Relaxed structures: P-3m1 MgBr2(0001) on R-3m Ca2AsI(0001)

8 cells of MgBr2(0001) on 6 of Ca2AsI(0001), with [11-20] along [1-100]; the film is strained by −1.0% and −1.0% in the plane and +1.0% along its normal. The learned potential PET-MAD placed the film on the substrate, for up to three pairs of terminations. DFT then relaxed up to 6 Å on each side of the interface, with the rest of the substrate held and the rest of the film rigid, and the same atoms of each slab alone.

The interface (18 As, 48 Br, 36 Ca, 18 I and 24 Mg atoms), relaxed in r2SCAN+rVV10:
144
Lattice="-6.5579 -3.7862 0 6.5579 -11.3587 0 0 0 56" pbc="T T F"
I 4.244 -10.173 7.46
I 2.058 -6.387 7.46
I -0.128 -2.601 7.46
Ca 4.221 -7.662 9.473
Ca 2.035 -3.876 9.473
Ca -0.151 -0.089 9.473
Ca 2.301 -11.297 9.665
Ca 0.115 -7.511 9.665
Ca -2.071 -3.725 9.665
As -0.002 -12.624 10.893
As -2.188 -8.838 10.893
As -4.374 -5.052 10.893
As 2.182 -8.841 11.152
As -0.004 -5.055 11.152
As -2.19 -1.269 11.152
Ca -0.058 -10.132 12.418
Ca -2.244 -6.346 12.418
Ca -4.43 -2.56 12.418
Ca 4.423 -10.07 12.5
Ca 2.237 -6.284 12.5
Ca 0.051 -2.498 12.5
I 2.186 -11.359 14.71
I 0 -7.572 14.71
I 4.372 -7.572 14.71
I -2.186 -3.786 14.71
I 2.186 -3.786 14.71
I 0 0 14.71
Ca 0 -12.621 16.968
Ca -2.186 -8.835 16.968
Ca 2.186 -8.835 16.968
Ca -4.372 -5.048 16.968
Ca 0 -5.048 16.968
Ca -2.186 -1.262 16.968
As 0 -10.097 18.412
As 4.372 -10.097 18.412
As -2.186 -6.31 18.412
As 2.186 -6.31 18.412
As -4.372 -2.524 18.412
As 0 -2.524 18.412
Ca 2.186 -11.359 19.855
Ca 0 -7.572 19.855
Ca 4.372 -7.572 19.855
Ca -2.186 -3.786 19.855
Ca 2.186 -3.786 19.855
Ca 0 0 19.855
I 0 -12.621 22.113
I -2.186 -8.835 22.113
I 2.186 -8.835 22.113
I -4.372 -5.048 22.113
I 0 -5.048 22.113
I -2.186 -1.262 22.113
Ca 4.328 -10.128 24.33
Ca 2.143 -6.335 24.325
Ca -0.048 -2.549 24.331
Ca 0.064 -10.065 24.409
Ca -2.127 -6.272 24.41
Ca -4.314 -2.492 24.417
As -2.171 -11.356 25.666
As -4.362 -7.563 25.67
As -6.549 -3.782 25.681
As 2.189 -11.361 25.941
As 0.007 -7.568 25.929
As -2.184 -3.783 25.943
Ca -0.113 -12.685 27.145
Ca -2.287 -8.896 27.122
Ca -4.483 -5.114 27.146
Ca 2.341 -8.751 27.327
Ca 0.153 -4.958 27.332
Ca -2.035 -1.174 27.346
I 2.349 -6.231 29.303
I 4.513 -10.006 29.363
I 0.143 -2.435 29.367
Br 2.114 -13.62 32.843
Br -1.18 -11.706 32.876
Br 5.398 -11.735 32.873
Br 2.106 -9.811 32.874
Br -1.173 -7.927 32.906
Br -4.433 -6.055 32.904
Br -1.162 -4.165 32.899
Br 2.101 -6.027 32.977
Mg -0.078 -13.614 34.365
Mg 3.207 -11.72 34.364
Mg -0.075 -9.831 34.402
Mg 3.203 -7.932 34.424
Mg -3.352 -4.151 34.396
Mg -0.074 -2.255 34.4
Mg -3.354 -7.93 34.453
Mg -0.078 -6.041 34.452
Br 1.027 -11.735 35.89
Br -2.245 -9.832 35.945
Br 4.301 -9.836 35.898
Br 1.015 -7.955 35.943
Br -2.262 -6.034 35.949
Br -5.539 -4.135 35.901
Br -2.271 -2.251 35.902
Br 1.006 -4.128 35.954
Br 2.112 -13.616 39.217
Br -1.167 -11.723 39.217
Br 5.391 -11.723 39.217
Br 2.112 -9.83 39.217
Br -1.167 -7.937 39.217
Br -4.446 -6.044 39.217
Br 2.112 -6.044 39.217
Br -1.167 -4.151 39.217
Mg -0.074 -13.616 40.73
Mg 3.205 -11.723 40.73
Mg -0.074 -9.83 40.73
Mg -3.353 -7.937 40.73
Mg 3.205 -7.937 40.73
Mg -0.074 -6.044 40.73
Mg -3.353 -4.151 40.73
Mg -0.074 -2.257 40.73
Br 1.019 -11.723 42.242
Br -2.26 -9.83 42.242
Br 4.298 -9.83 42.242
Br 1.019 -7.937 42.242
Br -2.26 -6.044 42.242
Br -5.539 -4.151 42.242
Br 1.019 -4.151 42.242
Br -2.26 -2.257 42.242
Br 2.107 -13.621 45.549
Br -1.172 -11.728 45.549
Br 5.386 -11.728 45.549
Br 2.107 -9.835 45.549
Br -1.172 -7.942 45.549
Br -4.451 -6.049 45.549
Br 2.107 -6.049 45.549
Br -1.172 -4.156 45.549
Mg -0.081 -13.62 47.06
Mg 3.198 -11.727 47.06
Mg -0.081 -9.834 47.06
Mg -3.36 -7.941 47.06
Mg 3.198 -7.941 47.06
Mg -0.081 -6.047 47.06
Mg -3.36 -4.154 47.06
Mg -0.081 -2.261 47.06
Br 1.015 -11.727 48.578
Br -2.264 -9.834 48.578
Br 4.294 -9.834 48.578
Br 1.015 -7.941 48.578
Br -2.264 -6.048 48.578
Br -5.543 -4.155 48.578
Br 1.015 -4.155 48.578
Br -2.264 -2.261 48.578

The strained slab of P-3m1 MgBr2(0001) alone (48 Br and 24 Mg atoms), relaxed in r2SCAN+rVV10:
72
Lattice="-6.5579 -3.7862 0 6.5579 -11.3587 0 0 0 28.8" pbc="T T F"
Br 2.119 -13.631 6.56
Br -1.16 -11.739 6.563
Br 5.396 -11.738 6.56
Br 2.119 -9.842 6.561
Br -1.16 -7.952 6.559
Br -4.44 -6.059 6.556
Br 2.118 -6.059 6.558
Br -1.159 -4.165 6.557
Mg -0.068 -13.629 8.078
Mg 3.209 -11.734 8.077
Mg -0.068 -9.841 8.076
Mg -3.349 -7.949 8.073
Mg 3.212 -7.948 8.079
Mg -0.069 -6.056 8.075
Mg -3.348 -4.163 8.076
Mg -0.068 -2.27 8.076
Br 1.024 -11.737 9.587
Br -2.254 -9.844 9.586
Br 4.306 -9.844 9.588
Br 1.026 -7.951 9.587
Br -2.253 -6.059 9.587
Br -5.532 -4.167 9.587
Br 1.027 -4.166 9.586
Br -2.253 -2.272 9.586
Br 2.117 -13.63 12.882
Br -1.162 -11.737 12.882
Br 5.396 -11.737 12.882
Br 2.117 -9.844 12.882
Br -1.162 -7.951 12.882
Br -4.441 -6.058 12.882
Br 2.117 -6.058 12.882
Br -1.162 -4.165 12.882
Mg -0.069 -13.63 14.395
Mg 3.21 -11.737 14.395
Mg -0.069 -9.844 14.395
Mg -3.348 -7.951 14.395
Mg 3.21 -7.951 14.395
Mg -0.069 -6.058 14.395
Mg -3.348 -4.165 14.395
Mg -0.069 -2.272 14.395
Br 1.024 -11.737 15.907
Br -2.255 -9.844 15.907
Br 4.303 -9.844 15.907
Br 1.024 -7.951 15.907
Br -2.255 -6.058 15.907
Br -5.534 -4.165 15.907
Br 1.024 -4.165 15.907
Br -2.255 -2.272 15.907
Br 2.112 -13.635 19.214
Br -1.167 -11.742 19.214
Br 5.391 -11.742 19.214
Br 2.112 -9.849 19.214
Br -1.167 -7.956 19.214
Br -4.446 -6.063 19.214
Br 2.112 -6.063 19.214
Br -1.167 -4.17 19.214
Mg -0.076 -13.634 20.725
Mg 3.203 -11.741 20.725
Mg -0.076 -9.848 20.725
Mg -3.355 -7.955 20.725
Mg 3.203 -7.955 20.725
Mg -0.076 -6.062 20.725
Mg -3.355 -4.168 20.725
Mg -0.076 -2.275 20.725
Br 1.02 -11.741 22.244
Br -2.259 -9.848 22.244
Br 4.299 -9.848 22.244
Br 1.02 -7.955 22.244
Br -2.259 -6.062 22.244
Br -5.538 -4.169 22.244
Br 1.02 -4.169 22.244
Br -2.259 -2.276 22.244
